Relaxed structures from a DFT study of an O vacancy holding one H in amorphous In-Ga-Zn oxide (In:Ga:Zn = 1:3:2)

They can include metastable forms and reference structures, such as a clean host or a free molecule. Learned potentials proposed many of the starting structures, and made any amorphous part.

A periodic cell (Ga36HIn12O95Zn24, charge +1), relaxed in HSE06:
168
Lattice="12.8426 0 0 0 12.8426 0 0 0 12.8426" pbc="T T T"
In 2.141 3.096 0.054
O 8.358 11.783 0.125
O 7.101 1.411 0.21
Ga 5.952 2.881 0.273
Zn 10.131 7.709 0.314
O 3.985 8.672 0.315
Ga 10.182 12.141 0.258
In 8.895 2.601 0.362
In 3.451 6.523 0.404
Zn 0.076 5.822 0.457
O 6.386 9.744 0.544
O 7.344 4.041 0.648
Zn 12.033 2.823 0.685
O 0.799 12.063 0.698
O 10.407 3.818 0.968
O 1.557 6.921 1.076
O 2.266 1.313 1.194
O 4.453 3.012 1.27
O 0.675 4.098 1.282
In 7.477 5.947 1.343
O 11.303 6.52 1.307
Zn 0.709 8.523 1.339
O 9.785 9.335 1.333
In 4.493 10.557 1.301
Zn 8.03 10.06 1.388
Ga 7.246 0.046 1.462
O 5.423 12.533 1.886
Zn 4.115 1.196 1.998
O 10.796 11.966 1.956
H 5.317 6.666 2.214
O 6.148 7.248 2.189
Ga 10.532 5.144 2.254
O 4.117 5.779 2.261
O 8.868 1.4 2.361
O 12.723 9.874 2.394
Ga 1.118 11.293 2.351
Ga 10.918 10.141 2.495
O 2.727 10.459 2.511
O 11.905 1.905 2.633
Zn 1.041 1.578 2.701
O 7.823 11.596 2.698
O 8.847 5.632 2.84
Ga 10.576 0.711 2.902
Zn 5.045 3.986 2.921
Zn 0.655 4.808 3.098
O 6.323 2.351 3.268
O 5.178 9.764 3.302
O 1.153 12.644 3.586
Zn 6.064 11.431 3.705
O 3.5 1.689 3.828
O 11.541 4.711 3.763
Ga 3.262 6.136 3.836
Ga 8.06 2.15 3.9
O 1.457 6.368 3.881
O 1.122 3.098 3.999
Zn 5.854 8.016 3.971
O 6.312 5.149 4.199
O 10.212 10.077 4.167
Zn 8.966 11.595 4.43
Zn 12.057 2.921 4.508
O 3.754 4.447 4.534
Ga 8.126 5.162 4.549
In 3.389 9.774 4.467
Ga 2.637 0.104 4.649
O 10.238 0.249 4.604
O 4.476 12.284 4.672
O 8.897 3.502 4.798
O 3.955 7.588 4.756
In 5.431 1.293 4.864
O 11.807 7.549 4.889
Ga 2.63 3.018 5.127
Ga 0.791 7.61 5.086
O 1.407 9.333 5.072
Zn 11.004 5.835 5.337
O 7.263 11.37 5.333
O 7.526 1.311 5.49
O 7.01 8.324 5.491
Ga 10.874 8.995 5.472
O 9.112 6.285 5.631
Ga 5.384 4.585 5.746
O 2.486 11.451 5.856
O 2.299 1.301 6.009
O 4.932 2.808 6.199
Ga 6.54 9.923 6.244
O 4.711 10.035 6.218
Zn 11.153 0.285 6.329
O 12.051 2.218 6.421
Ga 0.83 10.722 6.393
Ga 8.317 7.61 6.612
O 12.012 9.842 6.624
Zn 8.109 3.001 6.743
O 1.47 6.99 6.684
Zn 3.463 7.202 6.71
Ga 4.172 11.741 6.737
O 1.856 3.653 6.771
O 7.002 4.63 6.762
O 11.982 5.079 6.829
O 9.607 8.894 6.816
O 5.412 0.244 7
O 4.498 5.578 7.043
O 12.83 12.357 7.007
In 7.597 12.666 7.125
Ga 1.063 1.978 7.168
O 9.626 12.294 7.244
Ga 11.384 3.538 7.633
Zn 10.214 10.575 7.732
Ga 5.339 1.916 7.809
Ga 0.502 5.883 7.793
O 7.159 10.56 7.848
O 9.588 3.45 7.967
Zn 3.216 4.358 8.041
O 7.166 1.801 8.198
O 7.414 7.5 8.227
O 1.246 10.163 8.219
O 3.804 8.277 8.27
In 6.304 5.694 8.403
Zn 12.55 8.928 8.358
O 3.703 11.552 8.524
Ga 2.983 9.871 8.688
O 4.162 2.832 8.85
O 1.068 1.405 8.898
O 12.353 7.12 8.852
O 1.775 5.279 8.977
In 0.175 12.233 9.084
O 12.073 3.649 9.293
O 11.464 10.351 9.28
In 7.072 9.248 9.433
Ga 9.187 4.082 9.644
O 4.703 5.841 9.7
O 11.555 0.818 9.885
O 7.544 4.939 9.896
Ga 4.207 7.629 9.962
O 5.392 0.727 10.204
Zn 7.211 1.498 10.159
Ga 12.802 2.244 10.17
O 8.551 0.034 10.287
O 10.027 5.559 10.369
Ga 11.554 6.547 10.418
O 3.575 9.729 10.422
Ga 4.265 2.131 10.537
O 8.784 9.912 10.545
In 4.481 11.695 10.543
O 6.325 10.849 10.636
Ga 9.999 1.071 10.708
Ga 1.775 5.747 10.717
O 5.914 8.051 10.722
O 8.958 2.639 10.836
Ga 10.582 9.725 10.764
O 1.1 12.034 10.945
Zn 8.312 6.237 11.061
O 2.735 7.289 11.052
Ga 7.907 11.437 11.194
O 10.895 8.038 11.341
O 5.462 3.26 11.397
Zn 5.038 5.156 11.448
O 0.079 5.819 11.383
O 2.843 1.607 11.499
O 2.843 4.771 11.922
Zn 2.506 9.124 11.871
O 0.27 2.44 11.959
O 11.148 11.046 11.99
Ga 0.162 11.032 12.163
O 0.724 9.349 12.401
Ga 2.177 0.105 12.471
O 3.627 11.768 12.489
O 10.297 1.053 12.583
Ga 5.759 8.24 12.579
O 8.255 7.122 12.693

A periodic cell (Ga36HIn12O95Zn24, charge +1), relaxed in r2SCAN:
168
Lattice="12.8426 0 0 0 12.8426 0 0 0 12.8426" pbc="T T T"
In 2.219 3.072 0.141
O 4.175 8.836 0.158
O 7.01 1.261 0.348
Ga 5.92 2.784 0.343
Ga 10.16 12.094 0.301
In 3.979 6.632 0.379
Zn 10.231 7.715 0.409
In 8.832 2.518 0.533
Zn 12.068 2.922 0.642
Zn 0.326 6.047 0.573
O 6.31 10.382 0.595
O 7.263 4.037 0.678
O 0.729 12.052 0.731
O 10.413 3.814 0.879
O 1.958 7.028 0.987
Ga 6.97 12.334 1.15
O 2.223 1.267 1.239
O 4.348 3.032 1.256
O 0.768 4.179 1.257
In 7.304 6.095 1.349
O 11.433 6.51 1.337
O 9.697 9.348 1.31
In 4.289 10.607 1.44
Zn 1.161 8.649 1.528
Zn 7.778 9.497 1.779
Zn 4.061 1.221 2.03
O 10.787 11.958 1.998
O 5.247 12.52 1.998
Ga 10.531 5.132 2.176
O 4.367 5.887 2.31
O 6.886 7.856 2.309
O 12.659 9.816 2.414
O 2.467 10.177 2.438
Ga 0.966 11.283 2.4
O 9.008 1.559 2.475
Ga 10.852 10.089 2.483
O 7.736 11.445 2.65
Zn 1.028 1.59 2.744
O 11.941 1.936 2.666
O 8.819 5.525 2.738
Ga 10.619 0.726 2.949
Zn 5.104 4.109 2.887
Zn 0.643 4.808 3.108
O 6.302 2.552 3.316
O 5.043 9.792 3.341
O 1.153 12.632 3.609
O 11.533 4.702 3.729
Zn 6.024 11.436 3.731
Ga 3.281 6.182 3.752
O 1.458 6.438 3.76
O 3.463 1.708 3.853
Ga 8.057 2.222 3.899
Zn 5.842 7.895 3.894
O 1.121 3.129 4.035
O 10.14 10.03 4.164
O 6.329 5.359 4.261
Zn 8.915 11.586 4.327
Zn 12.044 2.938 4.537
O 3.745 4.505 4.527
Ga 8.158 5.215 4.465
O 10.257 0.167 4.628
In 3.338 9.726 4.55
Ga 2.611 0.127 4.698
O 4.451 12.307 4.732
In 5.422 1.334 4.823
O 3.95 7.587 4.777
O 8.878 3.552 4.878
O 11.788 7.544 4.895
Ga 0.77 7.598 5.05
O 1.354 9.334 5.097
Ga 2.643 3.059 5.155
Zn 10.998 5.814 5.293
O 7.244 11.369 5.335
O 7.505 1.31 5.447
O 6.915 8.303 5.541
Ga 10.846 8.991 5.479
O 9.131 6.321 5.574
Ga 5.383 4.64 5.735
O 2.452 11.457 5.876
O 2.286 1.333 6.053
O 4.874 2.85 6.176
Ga 6.488 9.928 6.232
Zn 11.144 0.27 6.345
O 4.654 10.042 6.296
Ga 0.814 10.711 6.437
O 12.025 2.22 6.452
O 1.481 6.945 6.62
Ga 8.3 7.612 6.553
Zn 8.148 3.023 6.74
Zn 3.455 7.176 6.71
O 11.985 9.833 6.655
Ga 4.157 11.784 6.745
O 1.819 3.694 6.803
O 6.979 4.582 6.806
O 11.954 5.077 6.809
O 9.57 8.912 6.835
O 5.419 0.27 7.03
O 4.505 5.579 7.1
O 12.816 12.348 7.051
In 7.606 12.69 7.107
Ga 1.035 1.998 7.207
O 9.63 12.309 7.305
Ga 11.369 3.558 7.673
Ga 0.523 5.833 7.742
Zn 10.246 10.584 7.729
Ga 5.349 1.969 7.773
O 7.076 10.591 7.861
O 9.577 3.46 8.045
Zn 3.22 4.335 8.041
O 7.17 1.868 8.186
O 7.495 7.395 8.221
O 1.294 10.079 8.223
O 3.863 8.218 8.308
In 6.329 5.636 8.421
Zn 12.569 8.898 8.373
O 3.654 11.575 8.531
Ga 3.048 9.834 8.7
O 1.084 1.393 8.934
O 4.17 2.837 8.864
O 1.86 5.391 8.936
O 12.424 7.089 8.868
In 0.127 12.241 9.135
O 12.227 3.71 9.263
In 7.151 9.157 9.295
O 11.5 10.35 9.298
Ga 9.131 4.059 9.726
O 11.53 0.886 9.901
O 4.831 5.723 9.854
Ga 4.3 7.491 9.952
Zn 7.218 1.55 10.148
O 7.517 5.01 10.101
O 8.529 0.035 10.16
O 5.432 0.72 10.207
Ga 12.83 2.27 10.199
O 10.095 5.523 10.292
Ga 11.603 6.538 10.432
O 8.785 9.904 10.422
O 3.638 9.781 10.468
In 4.364 11.816 10.527
Ga 4.297 2.129 10.55
Ga 1.736 5.867 10.662
O 5.969 8.1 10.7
O 6.247 10.766 10.75
Ga 9.964 1.055 10.752
Ga 10.584 9.708 10.767
O 8.879 2.608 10.87
O 1.083 12.008 10.985
Zn 8.56 6.344 11.111
O 2.846 7.274 11.063
Ga 7.94 11.435 11.077
H 3.628 4.553 11.213
O 10.859 8.007 11.322
O 5.486 3.234 11.439
O 2.893 1.576 11.537
Zn 5.855 5.207 11.483
O 0.127 5.897 11.47
O 2.767 4.612 11.656
Zn 2.5 9.067 11.849
O 0.332 2.416 11.991
Ga 5.654 9.397 12
O 11.144 11.011 12.002
Ga 0.155 10.962 12.206
Ga 2.102 0.105 12.499
O 0.768 9.298 12.483
O 3.576 11.788 12.517
O 10.262 1.023 12.608
O 8.429 7.085 12.756
O 8.395 11.758 12.812

A periodic cell (Ga36HIn12O95Zn24, charge +1), relaxed in HSE06:
168
Lattice="12.8426 0 0 0 12.8426 0 0 0 12.8426" pbc="T T T"
In 2.194 3.068 0.129
O 4.163 8.841 0.159
Ga 10.141 12.095 0.298
O 7.003 1.276 0.374
Ga 5.916 2.8 0.353
In 4 6.646 0.414
Zn 10.242 7.713 0.413
In 8.819 2.514 0.565
Zn 12.06 2.932 0.647
Zn 0.337 6.045 0.556
O 6.289 10.386 0.569
O 7.262 4.044 0.697
O 0.745 12.054 0.723
O 10.397 3.803 0.899
O 1.967 7.04 0.964
Ga 6.95 12.334 1.147
O 2.218 1.278 1.224
O 4.35 3.035 1.268
O 0.763 4.178 1.256
O 11.438 6.494 1.335
O 9.703 9.347 1.311
In 7.337 6.094 1.364
In 4.286 10.609 1.431
Zn 1.179 8.669 1.513
Zn 7.771 9.499 1.752
Zn 4.052 1.23 2.032
O 10.772 11.961 1.99
O 5.229 12.512 1.988
Ga 10.535 5.128 2.182
O 4.368 5.903 2.337
O 6.889 7.849 2.298
O 12.662 9.833 2.407
O 2.472 10.18 2.426
Ga 0.978 11.286 2.39
O 9.009 1.564 2.493
Ga 10.858 10.095 2.474
O 7.717 11.442 2.638
Zn 1.032 1.584 2.746
O 11.941 1.921 2.68
O 8.828 5.521 2.756
Zn 5.09 4.106 2.898
Ga 10.614 0.72 2.952
Zn 0.641 4.81 3.112
O 6.293 2.541 3.324
O 5.025 9.794 3.333
O 1.177 12.627 3.598
O 11.532 4.703 3.735
Zn 6.013 11.431 3.727
Ga 3.288 6.178 3.777
O 1.471 6.436 3.765
O 3.458 1.706 3.86
Ga 8.04 2.212 3.906
Zn 5.845 7.906 3.886
O 1.123 3.131 4.03
O 10.155 10.022 4.154
O 6.333 5.336 4.278
Zn 8.913 11.566 4.31
Zn 12.052 2.935 4.532
O 3.745 4.498 4.54
Ga 8.158 5.203 4.476
O 10.26 0.147 4.623
In 3.341 9.719 4.551
Ga 2.616 0.124 4.704
O 4.456 12.323 4.74
In 5.412 1.341 4.825
O 3.951 7.591 4.786
O 8.856 3.536 4.886
O 11.805 7.548 4.904
Ga 0.785 7.598 5.051
O 1.371 9.332 5.101
Ga 2.635 3.053 5.15
Zn 11.003 5.826 5.301
O 7.244 11.353 5.326
O 7.485 1.285 5.433
O 6.925 8.306 5.533
Ga 10.864 8.997 5.473
O 9.126 6.308 5.586
Ga 5.385 4.631 5.749
O 2.459 11.456 5.878
O 2.268 1.329 6.045
O 4.883 2.84 6.181
Ga 6.488 9.922 6.228
Zn 11.138 0.263 6.346
O 4.66 10.048 6.277
O 12.028 2.222 6.457
Ga 8.309 7.619 6.545
Ga 0.828 10.706 6.455
O 1.488 6.94 6.617
Zn 3.463 7.177 6.723
O 11.997 9.833 6.652
Ga 4.161 11.778 6.746
Zn 8.151 3.027 6.752
O 1.832 3.679 6.797
O 6.969 4.573 6.828
O 11.963 5.079 6.813
O 9.583 8.909 6.818
O 5.421 0.256 7.044
O 4.511 5.577 7.103
O 12.807 12.329 7.073
In 7.601 12.677 7.074
Ga 1.034 2.004 7.206
O 9.615 12.303 7.299
Ga 11.373 3.563 7.672
Ga 0.521 5.849 7.744
Zn 10.249 10.582 7.725
Ga 5.355 1.958 7.771
O 7.078 10.576 7.851
O 9.584 3.473 8.045
Zn 3.224 4.327 8.038
O 7.176 1.842 8.165
O 7.493 7.408 8.208
O 1.312 10.062 8.223
O 3.881 8.235 8.311
In 6.346 5.647 8.421
Zn 12.571 8.911 8.379
O 3.668 11.567 8.534
Ga 3.057 9.836 8.719
O 1.065 1.398 8.929
O 4.183 2.826 8.863
O 1.848 5.374 8.928
O 12.422 7.096 8.864
In 0.108 12.265 9.144
O 12.219 3.703 9.261
In 7.152 9.161 9.29
O 11.49 10.35 9.303
Ga 9.138 4.063 9.725
O 4.851 5.735 9.835
O 11.526 0.89 9.923
Ga 4.307 7.488 9.943
Zn 7.239 1.518 10.114
O 7.529 5.022 10.097
O 8.545 0.02 10.179
O 5.435 0.737 10.234
Ga 12.823 2.275 10.198
O 10.112 5.517 10.29
Ga 11.609 6.544 10.427
O 8.778 9.896 10.425
O 3.649 9.798 10.484
In 4.374 11.831 10.519
Ga 4.296 2.143 10.557
Ga 1.745 5.858 10.649
O 5.962 8.124 10.684
O 6.246 10.778 10.734
Ga 9.959 1.063 10.764
O 8.875 2.605 10.847
Ga 10.578 9.711 10.77
O 2.836 7.279 11.013
O 1.062 12.018 10.979
Zn 8.586 6.336 11.114
Ga 7.937 11.423 11.082
H 3.634 4.538 11.28
O 10.855 8.009 11.313
O 2.882 1.584 11.526
O 5.438 3.267 11.47
Zn 5.837 5.223 11.476
O 0.137 5.911 11.454
O 2.745 4.596 11.651
Zn 2.492 9.039 11.838
O 0.317 2.433 11.986
Ga 5.608 9.42 11.968
O 11.136 11.014 12.005
Ga 0.149 10.976 12.205
Ga 2.111 0.108 12.489
O 0.768 9.319 12.476
O 3.586 11.804 12.498
O 10.232 1.024 12.617
O 8.45 7.051 12.768
O 8.378 11.759 12.814

A periodic cell (Ga36HIn12O95Zn24, charge +1), relaxed in r2SCAN:
168
Lattice="12.8426 0 0 0 12.8426 0 0 0 12.8426" pbc="T T T"
O 8.334 11.895 0.011
In 2.207 3.179 0.143
O 4.172 8.773 0.198
Ga 5.909 2.872 0.298
O 6.713 4.576 0.259
Ga 10.139 12.059 0.311
In 3.473 6.664 0.433
Zn 10.179 7.734 0.399
O 7.063 1.433 0.49
In 8.941 2.377 0.496
Zn 0.135 5.975 0.594
Zn 12.066 2.872 0.666
O 6.293 10.385 0.659
O 0.725 12.131 0.748
O 10.376 3.764 0.881
O 2.225 1.352 1.227
O 1.63 7.055 1.209
Ga 6.97 12.39 1.246
O 4.391 3.049 1.267
O 0.669 4.157 1.319
O 9.672 9.387 1.317
In 7.428 6.202 1.359
O 11.283 6.479 1.387
In 4.264 10.63 1.443
Zn 0.99 8.741 1.573
Zn 7.766 9.56 1.818
Zn 4.055 1.259 2.028
O 10.742 11.963 2.018
O 5.237 12.564 1.977
Ga 10.474 5.052 2.218
O 4.287 5.941 2.191
O 6.894 7.899 2.292
Ga 0.953 11.355 2.412
O 9.032 1.538 2.502
O 12.608 9.918 2.478
Ga 10.795 10.121 2.531
O 2.438 10.233 2.457
Zn 1.038 1.634 2.741
O 11.933 1.921 2.674
O 8.717 5.291 2.731
O 7.714 11.473 2.731
Zn 5.124 4.141 2.845
Ga 10.629 0.702 2.998
Zn 0.608 4.811 3.155
O 6.347 2.581 3.342
O 4.994 9.806 3.329
O 1.139 12.689 3.625
Ga 3.281 6.177 3.736
O 11.493 4.669 3.759
Zn 6.026 11.379 3.821
O 3.472 1.701 3.86
Ga 8.085 2.189 3.94
O 1.466 6.359 3.888
Zn 5.813 7.956 3.855
O 1.117 3.122 4.067
O 6.274 5.35 4.196
O 10.1 10.011 4.211
O 3.751 4.487 4.462
Ga 8.087 5.123 4.524
Zn 8.889 11.577 4.45
Zn 12.041 2.913 4.558
In 3.305 9.71 4.553
Ga 2.612 0.127 4.703
O 10.265 0.14 4.672
O 4.451 12.295 4.735
In 5.443 1.317 4.815
O 3.963 7.566 4.768
O 8.912 3.506 4.936
O 11.79 7.516 4.93
Ga 2.655 3.044 5.164
Ga 0.768 7.528 5.153
O 1.353 9.266 5.15
Zn 10.973 5.796 5.33
O 7.02 8.482 5.309
O 7.217 11.363 5.439
O 7.506 1.265 5.465
O 9.095 6.322 5.495
Ga 10.842 8.962 5.506
Ga 5.349 4.596 5.686
O 2.439 11.427 5.841
O 2.303 1.319 6.074
O 4.84 2.819 6.165
Ga 6.487 9.885 6.35
O 4.644 9.999 6.317
Zn 11.143 0.245 6.393
Ga 8.238 7.646 6.408
O 12.033 2.191 6.461
Ga 0.812 10.675 6.456
O 6.998 4.576 6.671
O 1.49 6.891 6.723
Zn 3.461 7.142 6.723
O 11.968 9.819 6.677
Ga 4.145 11.753 6.736
Zn 8.157 2.999 6.803
O 1.82 3.686 6.812
O 11.973 5.073 6.824
O 9.562 8.851 6.862
O 5.41 0.236 7.033
O 4.493 5.524 7.076
O 12.83 12.325 7.063
Ga 1.044 1.987 7.218
In 7.583 12.657 7.198
O 9.622 12.281 7.349
Ga 11.381 3.544 7.659
Ga 5.314 1.922 7.777
O 7.078 7.517 7.846
Zn 10.234 10.544 7.757
Ga 0.536 5.769 7.86
Zn 3.21 4.328 8.048
O 7.108 10.513 7.976
O 9.611 3.443 8.103
O 7.139 1.885 8.196
O 1.297 10.024 8.219
In 6.34 5.642 8.305
O 3.829 8.12 8.362
Zn 12.566 8.866 8.396
O 3.608 11.52 8.497
Ga 3.058 9.764 8.667
O 1.097 1.379 8.945
O 4.175 2.861 8.854
O 12.418 7.061 8.898
O 1.907 5.333 9.063
In 0.121 12.236 9.142
O 12.305 3.724 9.211
O 11.523 10.345 9.318
In 7.411 8.99 9.361
H 8.825 7.744 9.648
Ga 9.263 4.102 9.799
O 11.509 0.915 9.857
O 7.657 5.063 9.906
O 4.983 5.726 9.905
O 5.327 0.655 10.033
Ga 4.389 7.482 10.009
O 8.411 0.162 10.191
Zn 7.115 1.688 10.195
Ga 12.834 2.279 10.187
O 3.649 9.749 10.442
Ga 4.263 2.085 10.499
O 10.23 5.464 10.519
Ga 11.693 6.541 10.51
O 8.848 10.103 10.515
In 4.353 11.759 10.489
Ga 9.941 1.07 10.709
Ga 1.923 5.732 10.82
Zn 8.682 6.667 10.848
O 6.017 8.101 10.773
Ga 10.61 9.724 10.805
O 6.221 10.778 10.835
O 8.942 2.664 10.958
O 1.082 12.067 10.995
Ga 7.864 11.533 11.102
Zn 6.154 4.887 11.2
O 2.938 7.276 11.171
O 5.751 2.928 11.274
O 10.982 8.048 11.396
O 0.24 5.896 11.506
O 2.895 1.669 11.565
Zn 2.518 9.159 11.832
O 0.331 2.466 11.975
O 11.171 11.014 12.047
O 2.968 4.872 12.112
Ga 5.69 9.386 12.056
Ga 0.172 11.029 12.227
Ga 2.112 0.172 12.506
O 0.818 9.378 12.517
O 3.539 11.788 12.502
O 10.336 0.962 12.562
O 8.434 7.073 12.659

A periodic cell (Ga36HIn12O95Zn24, charge +1), relaxed in HSE06:
168
Lattice="12.8426 0 0 0 12.8426 0 0 0 12.8426" pbc="T T T"
O 8.316 11.896 0.017
In 2.19 3.18 0.129
O 4.164 8.767 0.196
Ga 5.92 2.887 0.303
O 6.677 4.607 0.268
Ga 10.121 12.044 0.313
In 3.452 6.66 0.444
Zn 10.181 7.737 0.395
O 7.073 1.453 0.513
In 8.954 2.346 0.517
Zn 0.131 5.979 0.583
Zn 12.066 2.89 0.666
O 6.281 10.369 0.653
O 0.741 12.135 0.741
O 10.362 3.745 0.897
O 2.221 1.367 1.213
O 1.617 7.069 1.194
O 4.401 3.047 1.265
O 0.666 4.161 1.316
O 9.679 9.392 1.318
Ga 6.956 12.388 1.251
In 7.441 6.206 1.352
O 11.272 6.463 1.378
In 4.266 10.627 1.436
Zn 1.003 8.768 1.552
Zn 7.765 9.556 1.802
Zn 4.051 1.269 2.025
O 10.729 11.963 2.015
O 5.221 12.558 1.951
Ga 10.47 5.047 2.219
O 4.265 5.943 2.193
O 6.905 7.888 2.295
O 2.445 10.236 2.441
Ga 0.968 11.36 2.401
O 9.038 1.536 2.521
O 12.614 9.936 2.47
Ga 10.805 10.125 2.527
Zn 1.044 1.632 2.744
O 11.935 1.906 2.694
O 8.714 5.293 2.725
O 7.695 11.475 2.73
Zn 5.11 4.134 2.852
Ga 10.63 0.692 3.005
Zn 0.603 4.814 3.157
O 6.337 2.562 3.343
O 4.979 9.811 3.328
O 1.167 12.686 3.612
Ga 3.289 6.173 3.75
O 11.485 4.671 3.761
Zn 6.021 11.371 3.832
O 3.47 1.702 3.863
Ga 8.067 2.177 3.943
O 1.476 6.361 3.883
Zn 5.82 7.976 3.854
O 1.119 3.128 4.062
O 6.273 5.318 4.212
O 10.112 10 4.201
Zn 8.89 11.56 4.44
O 3.752 4.483 4.475
Ga 8.087 5.117 4.513
Zn 12.049 2.911 4.552
In 3.309 9.704 4.557
Ga 2.621 0.126 4.706
O 10.275 0.118 4.672
O 4.461 12.314 4.742
In 5.434 1.328 4.817
O 3.963 7.567 4.769
O 8.879 3.494 4.938
O 11.806 7.519 4.939
Ga 0.784 7.53 5.147
Ga 2.647 3.043 5.16
O 1.369 9.266 5.151
Zn 10.979 5.806 5.335
O 7.015 8.468 5.327
O 7.487 1.235 5.447
O 7.224 11.341 5.442
O 9.09 6.306 5.496
Ga 10.858 8.966 5.5
Ga 5.35 4.586 5.702
O 2.448 11.427 5.839
O 2.288 1.318 6.063
O 4.85 2.808 6.173
O 4.652 10.004 6.303
Zn 11.139 0.238 6.396
Ga 8.251 7.64 6.407
Ga 6.49 9.874 6.358
O 12.037 2.199 6.467
Ga 0.825 10.674 6.468
O 6.984 4.568 6.7
O 1.498 6.886 6.713
Zn 3.469 7.136 6.731
O 11.976 9.827 6.668
Ga 4.152 11.747 6.737
Zn 8.159 3.014 6.819
O 1.833 3.674 6.81
O 11.98 5.081 6.835
O 9.576 8.846 6.844
O 5.415 0.223 7.05
O 4.497 5.519 7.084
O 12.825 12.312 7.082
Ga 1.044 1.992 7.215
In 7.58 12.653 7.169
O 9.607 12.28 7.347
Ga 11.389 3.553 7.662
Ga 5.321 1.913 7.779
Zn 10.229 10.543 7.75
Ga 0.537 5.794 7.862
O 7.11 7.504 7.855
O 7.113 10.494 7.979
O 9.621 3.454 8.106
Zn 3.211 4.321 8.054
O 7.145 1.866 8.188
O 1.312 10.006 8.209
In 6.347 5.651 8.31
O 3.842 8.125 8.366
Zn 12.562 8.886 8.396
O 3.62 11.507 8.497
Ga 3.064 9.76 8.673
O 1.079 1.387 8.938
O 4.187 2.852 8.858
O 12.422 7.077 8.897
O 1.898 5.331 9.064
In 0.102 12.26 9.148
O 12.296 3.72 9.217
O 11.511 10.353 9.317
In 7.416 8.985 9.361
H 8.833 7.768 9.652
Ga 9.271 4.104 9.801
O 11.505 0.918 9.872
O 7.665 5.064 9.906
O 5.002 5.736 9.902
O 5.319 0.653 10.046
Ga 4.396 7.48 10.008
O 8.411 0.161 10.22
Zn 7.114 1.675 10.187
Ga 12.828 2.283 10.187
O 3.651 9.752 10.444
Ga 4.268 2.084 10.505
O 10.237 5.475 10.498
Ga 11.691 6.557 10.502
O 8.839 10.106 10.518
In 4.355 11.757 10.482
Ga 9.936 1.074 10.717
Ga 1.918 5.74 10.818
Zn 8.688 6.662 10.849
O 6.016 8.121 10.76
Ga 10.602 9.734 10.802
O 6.21 10.791 10.846
O 8.955 2.668 10.955
O 1.062 12.081 10.986
Ga 7.855 11.529 11.108
Zn 6.163 4.876 11.192
O 2.951 7.267 11.171
O 5.755 2.921 11.283
O 10.977 8.059 11.385
O 0.238 5.919 11.495
O 2.887 1.679 11.558
Zn 2.519 9.146 11.826
O 0.323 2.485 11.968
Ga 5.666 9.393 12.044
O 11.166 11.015 12.048
O 2.94 4.879 12.124
Ga 0.167 11.046 12.223
Ga 2.121 0.176 12.498
O 0.82 9.402 12.502
O 3.539 11.792 12.483
O 10.321 0.945 12.565
O 8.441 7.064 12.661
